Relaxed structures: amorphous Ge21Se55Te24

A learned potential made each cell by melting and quenching, and DFT then relaxed it at 0 K.

A cell of the glass, with its volume free (Ge21Se55Te24), relaxed in r2SCAN+rVV10:
100
Lattice="14.7746 0 0 0 14.7746 0 0 0 14.7746" pbc="T T T"
Se 11.492 11.575 0.205
Te 14.538 2.907 0.314
Se 6.918 10.38 0.538
Te 4.966 0.171 0.621
Ge 5.315 8.673 0.921
Ge 13.76 11.932 0.919
Se 10.26 7.487 1.512
Se 9.727 3.688 1.941
Te 14.253 0.617 1.971
Te 11.118 0.143 2.213
Se 6.254 11.958 2.182
Se 8.447 0.166 2.645
Se 13.766 7.303 2.7
Te 2.062 8.523 2.671
Te 3.645 1.442 2.762
Te 5.063 3.814 2.834
Se 11.814 4.055 3.032
Ge 11.617 6.374 3.132
Se 4.608 8.255 3.136
Te 2.33 12.563 3.059
Se 10.032 10.957 3.441
Se 0.925 4.054 3.478
Ge 9.603 8.623 3.487
Te 14.359 12.105 3.482
Ge 8.682 2.31 3.617
Ge 7.69 11.103 3.908
Se 7.307 8.717 4.071
Ge 0.153 6.128 4.38
Se 6.763 3.315 4.632
Te 5.999 14.224 4.66
Ge 11.483 0.57 4.758
Se 13.663 1.54 5.043
Se 10.603 7.23 5.101
Se 1.883 7.559 5.106
Se 2.023 3.352 5.434
Se 9.901 2.107 5.64
Ge 2.886 12.331 5.626
Se 7.56 12.521 5.768
Se 4.253 10.41 6.013
Se 11.478 13.388 6.125
Se 13.643 5.568 6.288
Se 4.069 14.246 6.364
Se 6.39 6.04 6.738
Se 13.013 9.474 7.012
Ge 0.587 4.206 7.178
Te 0.787 12.197 7.207
Ge 13.95 0.905 7.314
Se 8.189 9.347 7.334
Se 5.134 2.529 7.391
Te 0.557 8.829 7.746
Se 1.185 14.625 7.937
Se 11.914 14.671 8.038
Se 2.261 5.518 8.285
Ge 4.752 10.73 8.332
Ge 6.364 4.318 8.414
Ge 6.89 7.661 8.36
Se 11.647 8.144 8.424
Se 14.212 2.812 8.72
Te 8.948 4.099 8.66
Se 6.548 12.143 9.103
Se 3.772 1.823 9.204
Se 4.829 8.53 9.213
Te 8.493 0.201 9.305
Ge 8.299 10.53 9.394
Se 10.446 11.515 9.389
Se 3.051 11.863 9.585
Ge 3.16 4.018 9.88
Se 0.049 9.763 10.163
Te 8.479 6.939 10.335
Se 5.28 5.013 10.432
Se 13.642 5.981 10.405
Ge 13.006 8.295 10.412
Ge 9.759 13.299 10.804
Te 8.969 2.421 10.922
Se 2.594 7.374 11.425
Se 7.868 9.258 11.356
Se 13.197 12.38 11.424
Se 1.656 3.696 11.701
Te 4.619 11.815 11.716
Ge 0.752 5.917 11.802
Se 11.718 14.114 11.958
Te 2.103 0.324 12.096
Se 11.737 8.698 12.377
Se 8.338 12.353 12.504
Te 6.482 14.164 12.555
Se 9.107 4.722 13.132
Ge 12.732 10.705 13.139
Te 12.614 2.891 13.198
Te 2.416 12.655 13.208
Te 4.266 1.759 13.322
Se 8.602 0.877 13.635
Ge 2.602 7.212 13.786
Se 11.247 4.943 14.031
Se 0.371 6.442 14.103
Te 6.194 6.618 14.367
Se 14.713 10.171 14.409
Te 7.599 3.047 14.514
Se 14.487 13.95 14.625
Se 3.955 5.477 14.675
Se 3.227 9.349 14.671

A cell of the glass, with its volume free (Ge21Se55Te24), relaxed in r2SCAN+rVV10:
100
Lattice="14.7661 0 0 0 14.7661 0 0 0 14.7661" pbc="T T T"
Se 4.436 8.393 0.037
Ge 8.045 7.804 0.09
Se 6.724 5.779 0.152
Te 6.285 11.563 0.282
Te 1.67 6.233 0.507
Se 12.31 11.348 0.735
Te 1.758 3.438 1.293
Se 11.782 3.867 1.499
Se 0.936 9.769 1.456
Te 8.522 12.853 1.477
Se 9.522 4.486 1.653
Te 1.807 0.166 1.838
Se 11.772 14.725 1.805
Se 5.566 1.488 2.354
Se 2.546 11.196 2.42
Te 8.091 8.478 2.63
Se 10.627 8.227 2.651
Ge 11.365 10.504 2.738
Ge 11.805 1.994 3
Te 4.597 7.584 3.146
Te 13.797 6.724 3.159
Ge 14.618 9.136 3.498
Te 5.456 3.725 3.644
Se 9.564 11.835 3.597
Te 3.965 14.721 3.568
Te 2.725 3.897 3.806
Se 14.008 1.733 3.879
Ge 3.294 9.653 4.076
Se 13.038 10.684 4.396
Se 10.075 2.353 4.619
Se 1.401 8.855 5.259
Te 12.014 6.65 5.379
Te 8.487 6.205 5.478
Se 0.996 12.595 5.516
Se 4.562 10.943 5.629
Te 4.59 6.599 5.713
Ge 13.783 2.518 6.095
Se 0.349 4.51 6.144
Se 12.155 13.582 6.061
Se 6.609 1.299 6.178
Se 6.737 7.744 6.506
Ge 11.364 2.274 6.608
Ge 2.768 11.832 6.924
Se 9.69 9.743 7.067
Ge 14.327 13.706 7.057
Se 13.838 6.171 7.155
Se 7.593 13.306 7.311
Se 3.386 2.796 7.432
Se 0.257 1.147 7.564
Se 11.098 0.142 7.673
Te 10.067 5.945 7.75
Se 13.319 9.458 7.874
Se 3.564 13.835 7.852
Ge 5.671 2.268 7.978
Se 10.41 3.499 8.428
Ge 8.525 11.379 8.418
Se 2.198 10.106 8.476
Se 6.854 4.317 8.56
Ge 5.744 13.538 8.779
Ge 11.221 9.859 8.904
Se 3.408 6.357 9.011
Ge 0.023 10.721 9.243
Ge 2.711 4.07 9.302
Se 14.385 13.036 9.329
Se 6.783 10.116 9.433
Se 0.416 4.194 9.853
Se 5.659 0.837 9.964
Ge 5.325 5.349 10.024
Te 10.549 12.106 9.958
Se 10.44 8.131 10.413
Se 5.953 11.982 10.586
Se 12.827 1.288 10.762
Se 2.016 1.019 11.134
Se 4.159 3.594 11.165
Ge 0.103 2.365 11.32
Se 9.58 0.317 11.406
Se 3.577 9.195 11.392
Te 8.176 2.312 11.46
Te 0.716 7.852 11.499
Se 14.455 10.199 11.537
Se 2.735 12.492 11.462
Se 6.349 6.731 11.595
Se 13.557 6.248 12.129
Se 9.653 4.316 12.378
Te 11.35 8.924 12.719
Ge 4.29 7.346 12.751
Ge 1.654 14.095 12.768
Se 2.815 5.41 13.048
Ge 12.976 0.869 13.1
Te 7.387 9.833 13.19
Te 3.361 10.794 13.434
Se 14.305 2.816 13.607
Se 14.237 13.644 13.594
Se 7.062 2.193 13.845
Se 10.233 7.03 14.064
Te 10.69 0.463 14.238
Te 10.048 11.076 14.225
Ge 8.356 4.139 14.346
Se 3.219 14.224 14.573
Te 13.676 6.624 14.672

A cell of the glass, with its volume free (Ge21Se55Te24), relaxed in r2SCAN+rVV10:
100
Lattice="14.7659 0 0 0 14.7659 0 0 0 14.7659" pbc="T T T"
Ge 1.375 2.266 0.184
Te 5.604 5.104 0.313
Ge 0.295 5.778 0.549
Se 12.93 12.358 0.459
Se 13.116 7.202 0.575
Te 3.022 8.254 0.758
Te 6.398 1.85 0.881
Te 9.977 4.826 1.238
Ge 0.067 11.094 1.157
Te 7.779 8.672 1.475
Te 4.704 14.445 1.533
Se 10.28 9.357 1.792
Te 9.995 13.326 2.189
Te 10.117 1.274 2.284
Se 1.811 12.149 2.382
Se 1.881 1.998 2.522
Se 1.36 5.834 2.674
Se 14.285 9.386 2.741
Se 12.944 3.458 2.941
Te 6.597 12.968 2.998
Te 7.775 6.36 3.101
Te 7.676 2.255 3.291
Te 4.65 9.401 3.345
Ge 0.522 3.747 3.404
Ge 10.436 10.254 3.984
Ge 1.122 10.593 4.033
Se 11.525 12.365 4.058
Te 5.123 6.306 4.24
Se 4.951 11.753 4.451
Te 4.83 3.566 4.589
Se 2.73 9.149 5.035
Se 8.327 10.329 5.073
Ge 12.367 3.143 5.24
Se 11.608 8.777 5.441
Te 12.799 0.651 5.605
Se 1.015 3.642 5.744
Se 0.172 11.983 5.701
Se 10.137 3.675 5.913
Se 4.504 0.15 6.228
Se 13.771 4.651 6.436
Ge 9.506 8.867 6.54
Se 8.228 6.836 6.576
Se 8.318 0.294 6.721
Se 6.035 3.639 6.911
Se 0.228 8.162 7.255
Ge 6.246 1.321 7.384
Se 4.516 12.913 7.434
Ge 9.9 1.894 7.524
Ge 0.285 10.54 7.57
Te 4.701 7.374 7.716
Se 12.059 0.991 7.994
Se 0.904 14.481 8.01
Se 5.875 9.521 8.456
Se 9.728 9.735 8.728
Se 13.001 10.798 8.78
Ge 2.59 13.041 8.849
Se 8.264 6.35 8.882
Ge 13.381 8.468 9.008
Se 2.138 10.718 9.036
Se 11.715 6.764 9.063
Se 2.769 2.872 9.311
Ge 7.794 8.577 9.525
Se 9.288 2.967 9.56
Se 13.49 5.279 9.582
Se 6.176 0.79 9.682
Te 2.892 6.823 9.659
Ge 1.581 0.922 9.97
Se 10.467 13.907 10.188
Se 7.108 12.089 10.405
Se 5.964 4.441 10.495
Ge 4.712 2.434 10.582
Se 2.944 14.023 10.982
Ge 9.769 1.204 11.133
Se 14.502 1.854 11.131
Se 14.461 8.381 11.159
Se 14.065 12.917 11.395
Se 4.521 5.996 11.48
Se 14.046 6.106 11.729
Ge 8.851 13.05 11.708
Se 7.784 8.551 11.891
Te 3.895 10.232 11.978
Ge 6.43 10.526 12.057
Te 11.542 9.875 12.297
Se 11.316 2.475 12.426
Ge 14.179 0.109 12.705
Se 8.137 0.367 12.66
Se 4.374 1.664 12.853
Ge 13.496 11.382 13.107
Se 2.964 3.419 13.574
Te 9.764 11.53 13.631
Se 1.883 6.679 13.784
Se 0.711 10.237 13.823
Te 11.567 5.825 13.912
Te 4.216 12.365 13.911
Te 11.998 0.628 14.046
Te 7.991 4.534 13.999
Se 6.679 11.483 14.254
Se 1.189 14.748 14.318
Se 14.2 3.649 14.6
Se 5.345 7.75 14.639

A cell of the glass, with its volume free (Ge21Se55Te24), relaxed in r2SCAN+rVV10:
100
Lattice="14.7366 0 0 0 14.7366 0 0 0 14.7366" pbc="T T T"
Te 10.358 11.085 0.288
Se 1.813 12.861 0.368
Ge 3.701 6.196 0.681
Te 10.091 6.355 0.739
Se 13.997 1.212 0.758
Te 11.953 4.325 0.81
Ge 0.902 8.645 0.755
Se 12.678 12.467 0.839
Se 1.32 6.299 1.044
Te 4.654 8.533 1.199
Se 7.399 12.873 1.229
Se 10.135 0.589 1.35
Te 4.815 12.999 1.289
Ge 1.124 0.062 1.639
Se 2.719 1.84 1.838
Te 7.062 5.519 1.814
Se 6.615 1.923 2.1
Ge 8.09 0.099 2.444
Se 4.592 4.841 2.389
Ge 11.004 2.525 2.493
Ge 1.677 11.824 2.537
Ge 4.658 0.687 2.572
Ge 10.29 9.901 2.609
Te 11.587 7.638 2.738
Se 0.502 9.788 2.837
Se 8.005 9.733 3.325
Se 3.897 11.691 3.461
Se 0.453 13.61 3.586
Se 12.798 1.899 3.974
Se 11.71 11.267 3.99
Se 9.551 3.536 4.054
Te 14.597 5.471 4.073
Se 8.498 14.271 4.691
Se 4.431 0.798 4.917
Se 3.179 7.957 5.003
Se 12.762 9.533 5.152
Se 6.129 4.298 5.275
Se 9.361 6.624 5.297
Ge 11.555 3.376 5.363
Se 1.765 4.387 5.353
Ge 8.384 8.773 5.479
Ge 6.421 14.595 5.817
Se 12.802 5.343 5.871
Te 2.182 10.093 6.007
Se 12.007 13.913 6.154
Ge 7.353 5.993 6.43
Ge 2.352 6.362 6.548
Se 6.355 8.152 6.526
Se 5.962 12.396 6.603
Se 2.172 13.433 6.55
Se 9.302 10.483 6.892
Ge 11.478 9.661 7.204
Se 0.193 1.703 7.441
Ge 6.105 3.319 7.425
Ge 12.649 0.995 7.534
Se 10.839 2.534 7.484
Se 7.045 1.16 7.698
Se 0.526 7.436 7.66
Ge 4.028 12.758 7.959
Se 3.929 5.837 8.289
Se 11.672 7.581 8.306
Ge 11.419 13.001 8.285
Se 0.816 14.289 8.257
Se 3.918 3.496 8.395
Se 7.611 4.832 8.499
Se 12.755 11.076 8.61
Te 3.237 10.375 8.663
Se 9.165 13.077 8.881
Se 14.654 5.602 9.027
Se 4.582 14.412 9.587
Se 12.543 14.637 9.671
Te 11.223 4.657 9.982
Se 8.277 8.101 10.326
Te 9.712 0.622 10.436
Ge 10.677 8.104 10.401
Se 7.465 1.759 11.099
Te 1.218 6.111 11.171
Se 11.018 10.183 11.474
Se 7.432 11.747 11.454
Se 3.592 11.298 11.649
Ge 3.531 13.648 11.568
Te 0.458 8.681 11.722
Te 13.793 2.135 11.777
Se 11.643 6.474 11.785
Te 14.642 12.316 11.812
Te 5.553 6.644 11.924
Ge 8.707 9.822 11.936
Te 11.068 2.863 12.029
Se 1.324 14.499 12
Se 7.922 5.66 12.573
Te 7.049 0.241 13.119
Te 5.762 10.7 13.124
Se 4.031 5.179 13.231
Te 12.491 13.261 13.185
Se 4.523 0.301 13.299
Te 13.558 8.815 13.934
Te 0.266 3.082 14.003
Se 8.168 9.335 14.198
Te 7.401 3.904 14.252
Se 2.842 9.595 14.486

A cell of the glass, with its volume free (Ge21Se55Te24), relaxed in r2SCAN+rVV10:
100
Lattice="14.8429 0 0 0 14.8429 0 0 0 14.8429" pbc="T T T"
Ge 7.332 12.946 0.18
Se 1.732 0.869 0.343
Se 2.076 7.247 0.265
Se 5.341 14.247 0.49
Ge 6.45 1.489 0.599
Se 11.196 12.271 0.61
Te 3.378 10.981 0.873
Se 4.177 6.959 1.312
Se 5.087 3.137 1.634
Se 14.613 10.107 1.611
Se 9.212 9.099 1.723
Te 10.697 4.644 1.795
Se 8.335 1.563 2.044
Se 13.543 6.563 2.081
Ge 0.637 7.934 2.108
Se 1.944 4.307 2.226
Te 11.635 14.305 2.165
Ge 1.176 2.061 2.318
Ge 9.883 11.274 2.352
Te 8.259 5.665 2.538
Se 7.885 12.598 2.468
Se 13.669 2.569 2.567
Se 13.929 13.658 2.892
Ge 7.063 3.36 2.964
Ge 14.611 4.688 3.084
Ge 4.024 8.165 3.391
Se 4.826 10.374 3.754
Se 1.825 7.776 4.142
Te 2.241 0.734 4.319
Te 13.688 11.492 4.335
Se 10.873 11.456 4.477
Se 1.562 11.966 4.564
Te 5.812 6.815 4.702
Te 6.966 9.372 4.863
Se 10.214 2.298 5.047
Te 11.128 8.279 4.972
Se 6.295 2.921 5.174
Se 14.512 5.217 5.393
Se 2.841 2.848 5.589
Te 11.208 5.614 5.725
Te 9.915 14.698 5.679
Te 6.13 13.329 5.801
Se 14.092 1.343 6.334
Ge 8.385 3.21 6.279
Ge 0.652 3.268 6.418
Se 8.773 5.519 6.637
Se 0.061 9.384 6.687
Ge 1.585 11.208 6.78
Te 2.726 6.332 7.419
Se 3.612 10.167 7.357
Ge 11.437 8.871 7.518
Te 4.214 14.232 7.533
Se 7.853 12.922 7.612
Se 11.16 14.668 7.925
Se 12.184 11.103 7.978
Se 9.16 8.551 8.216
Te 5.344 6.223 8.328
Se 0.8 12.906 8.294
Se 7.942 2.099 8.356
Ge 13.563 2.257 8.455
Se 11.587 3.578 8.592
Se 0.477 3.821 8.709
Se 12.856 7.281 8.667
Ge 4.468 11.913 8.707
Ge 14.828 8.599 8.902
Ge 10.168 1.726 9.046
Se 6.753 11.307 9.011
Se 1.801 7.261 9.623
Te 10.59 11.728 9.871
Se 13.473 0.542 10.071
Se 4.628 2.577 10.168
Ge 1.227 11.875 10.39
Ge 9.441 8.082 10.513
Te 5.016 5.074 10.74
Se 14.592 10.038 10.779
Se 10.222 5.868 10.858
Se 3.556 11.721 10.887
Se 11.103 9.678 11.294
Se 10.126 1.614 11.436
Se 1.424 1.607 11.488
Se 7.257 8.229 11.481
Ge 12.458 1.93 11.74
Se 13.425 4.159 11.705
Te 7.131 14.805 11.948
Se 0.651 13.362 12.195
Te 3.832 2.019 12.501
Te 6.951 2.463 13.067
Ge 10.044 6.032 13.219
Se 6.906 11.215 13.464
Ge 0.351 1.935 13.557
Te 7.525 6.768 13.611
Se 14.296 11.972 13.638
Se 8.95 14.004 13.576
Se 13.059 0.864 13.741
Se 14.585 4.236 13.769
Se 11.648 7.623 14.041
Te 9.978 9.541 14.147
Te 1.167 10.081 14.125
Se 10.344 3.897 14.22
Te 5.485 9.496 14.737

A cell of the glass, with its volume free (Ge21Se55Te24), relaxed in r2SCAN+rVV10:
100
Lattice="14.7928 0 0 0 14.7928 0 0 0 14.7928" pbc="T T T"
Te 10.204 13.374 0.016
Se 6.218 13.521 0.282
Se 1.275 3.027 1.202
Se 5.19 3.98 1.208
Te 7.733 9.92 1.234
Se 9.423 2.391 1.432
Se 2.49 13.503 1.463
Ge 5.898 6.253 1.626
Se 12.273 10.274 1.59
Ge 2.075 11.147 1.57
Te 11.592 0.223 1.698
Se 8.271 6.061 1.838
Te 12.692 6.82 1.837
Ge 4.693 12.77 1.922
Se 14.024 13.853 1.949
Se 4.301 10.424 2.049
Te 12.898 4.118 2.149
Ge 3.061 4.174 2.265
Se 2.413 6.463 2.358
Se 7.72 1.257 2.656
Se 8.856 11.708 2.734
Ge 13.595 11.748 2.937
Ge 10.788 10.528 3.435
Te 10.555 3.597 3.467
Se 0.822 10.628 3.524
Te 4.536 7.046 3.722
Se 5.855 13.545 3.862
Te 6.841 2.893 4.363
Se 3.356 3.273 4.419
Te 13.528 7.622 4.409
Se 10.18 8.474 4.419
Se 7.827 8.927 4.649
Te 1.521 14.495 4.734
Se 12.137 11.95 4.804
Se 12.866 1.366 5.009
Te 1.218 4.414 5.301
Te 7.298 6.772 5.737
Se 9.192 14.585 5.75
Se 3.796 10.851 5.885
Ge 4.754 13.017 5.927
Te 12.622 5.579 5.985
Ge 14.734 0.893 6.378
Ge 8.145 1.834 6.418
Se 3.338 0.024 6.543
Ge 11.111 0.943 6.533
Se 0.24 11.161 6.739
Se 10.101 3.011 7.144
Se 5.07 4.475 7.229
Te 2.82 7.591 7.168
Se 0.888 2.886 7.288
Se 10.723 6.373 7.512
Se 6.39 13.074 7.608
Ge 2.391 11.15 7.82
Se 11.448 10.11 7.917
Te 6.613 10.524 8.125
Se 11.736 14.183 8.225
Se 6.771 1.301 8.324
Ge 4.909 6.598 8.297
Se 7.168 7.39 8.309
Ge 13.733 10.324 8.511
Te 14.16 14.752 8.764
Ge 11.776 7.973 8.907
Ge 6.032 3.418 9.13
Se 14.132 8.063 9.17
Se 2.552 9.216 9.193
Se 2.836 12.946 9.31
Se 8.636 11.003 9.598
Se 1.211 5.182 9.777
Se 14.002 11.835 10.343
Te 9.68 1.146 10.424
Se 12.359 4.296 10.354
Te 7.957 4.613 10.435
Se 4.234 2.685 10.514
Se 4.588 6.671 10.64
Ge 3.214 4.784 10.979
Se 10.594 7.765 11.015
Ge 14.489 4.423 11.44
Te 2.315 11.563 11.449
Se 7.052 13.969 11.718
Se 8.027 2.477 11.837
Se 11.723 1.261 11.938
Ge 11.782 5.94 11.989
Te 8.078 11.632 12.03
Se 13.275 10.412 12.129
Se 4.692 10.969 12.189
Te 0.337 2.029 12.313
Te 11.716 13.554 12.506
Se 3.181 14.473 12.672
Ge 5.162 13.173 12.945
Se 13.955 6.181 12.969
Se 6.8 6.387 13.075
Se 2.774 5.142 13.282
Se 10.362 4.998 13.67
Ge 2.245 2.896 13.834
Te 14.134 12.065 13.865
Se 4.144 1.479 14.003
Te 9.579 9.162 14.117
Ge 8.801 6.661 14.367
Se 1.222 10.169 14.427
Se 5.537 7.741 14.563
